Relaxed surfaces of SnTe4 (R-3m)

Miller indices refer to the conventional cell with roughly a = 4.4 Å, c = 28.2 Å. A slab's termination, or an adsorbate's site, needn't be the most stable one. Unless it was free, the lattice is the bulk crystal's, which may come from another functional.

A (01-15) slab (5 Sn and 20 Te atoms), relaxed in r2SCAN+rVV10 with the first 5 atoms held:
25
Lattice="4.3513 0 0 2.1757 11.4707 0 0 0 27.0186" pbc="T T F"
Te 4.351 5.416 13.447
Sn 2.176 3.217 13.509
Te 2.176 7.865 13.548
Te 4.351 10.041 13.471
Te 4.351 1.019 13.572
Te 2.171 2.987 7.029
Te 4.347 5.148 7.176
Sn 2.17 7.616 7.229
Te 4.344 0.965 7.311
Te 4.348 9.659 7.369
Te 2.173 7.375 10.134
Sn 4.348 5.324 10.163
Te 4.348 0.892 10.329
Te 4.344 10.078 10.333
Te 2.174 3.099 10.475
Te 2.177 3.336 16.543
Te 4.354 5.543 16.69
Te 2.183 7.827 16.686
Sn 4.355 1.111 16.856
Te 4.354 10.53 16.885
Te 2.179 8.246 19.649
Te 4.358 5.469 19.708
Te 4.356 1.287 19.843
Sn 4.357 10.29 19.79
Te 2.18 3.447 19.989

A (01-18) slab (6 Sn and 24 Te atoms), relaxed in r2SCAN+rVV10 with the first 12 atoms held:
30
Lattice="4.3513 0 0 0 13.8965 0 0 0 29.2428" pbc="T T F"
Te 2.176 4.201 11.691
Te 0 6.563 12.346
Sn 2.176 8.718 12.783
Te 0 10.873 13.221
Te 2.176 13.235 13.876
Te 0 1.476 14.294
Te 2.176 3.838 14.949
Sn 0 5.993 15.386
Te 2.176 8.148 15.824
Te 0 10.51 16.478
Te 2.176 12.647 16.897
Te 0 1.113 17.551
Te 0 11.943 7.222
Sn 2.176 0.064 7.713
Te 0 2.453 8.261
Te 2.176 4.911 8.706
Te 0 6.904 8.896
Te 2.176 9.194 9.784
Sn 0 11.297 10.049
Te 2.176 13.456 10.613
Te 0 2.034 11.076
Sn 2.176 3.273 18.046
Te 0 5.415 18.306
Te 2.176 7.785 19.071
Te 0 9.88 19.597
Te 2.176 12.199 20.293
Sn 0 0.368 20.393
Te 2.176 2.74 21.111
Te 0 4.818 21.617
Te 2.176 6.932 21.848

A (0 1 -1 11) slab (6 Sn and 24 Te atoms), relaxed in r2SCAN+rVV10 with the first 12 atoms held:
30
Lattice="4.3513 0 0 2.1757 16.8241 0 0 0 26.5615" pbc="T T F"
Te 2.176 10.95 10.822
Te 4.351 3.733 11.44
Te 4.351 13.183 11.834
Sn 2.176 5.794 12.206
Te 2.176 15.229 12.578
Te 4.351 7.856 12.972
Te 2.176 0.638 13.59
Te 2.176 10.088 13.984
Sn 4.351 2.699 14.356
Te 4.351 12.134 14.728
Te 2.176 4.761 15.122
Te 2.176 14.367 15.74
Te 4.351 10.106 7.223
Te 2.175 2.811 7.738
Sn 2.175 11.901 8.051
Te 4.352 4.86 8.284
Te 4.352 14.255 8.604
Te 2.176 6.856 9.178
Te 2.177 16.22 9.188
Sn 4.352 8.924 10.014
Te 2.174 1.45 10.175
Te 4.353 7.043 16.387
Sn 4.351 16.393 16.548
Te 4.351 1.637 17.384
Te 2.175 9.097 17.374
Te 4.351 11.063 17.958
Te 2.175 3.633 18.278
Sn 2.176 13.416 18.511
Te 4.352 5.682 18.824
Te 4.351 15.211 19.339

A (01-12) slab (4 Sn and 16 Te atoms), relaxed in r2SCAN+rVV10 with the first 8 atoms held:
20
Lattice="4.3513 0 0 0 9.9218 0 0 0 28.18" pbc="T T F"
Sn 0 8.013 11.544
Te 2.176 5.949 12.302
Te 0 3.595 12.984
Te 2.176 1.556 13.749
Te 0 9.124 14.431
Sn 2.176 7.059 15.189
Te 0 4.995 15.947
Te 2.176 2.641 16.63
Te 0 1.474 7.294
Sn 2.176 9.418 7.799
Te 0 6.881 8.783
Te 2.176 4.81 9.148
Te 0 2.759 9.89
Te 2.176 9.916 10.681
Te 0 0.532 17.226
Te 2.176 8.168 17.997
Sn 0 5.977 18.718
Te 2.176 3.842 19.53
Te 0 1.684 20.402
Te 2.176 9.782 21.02
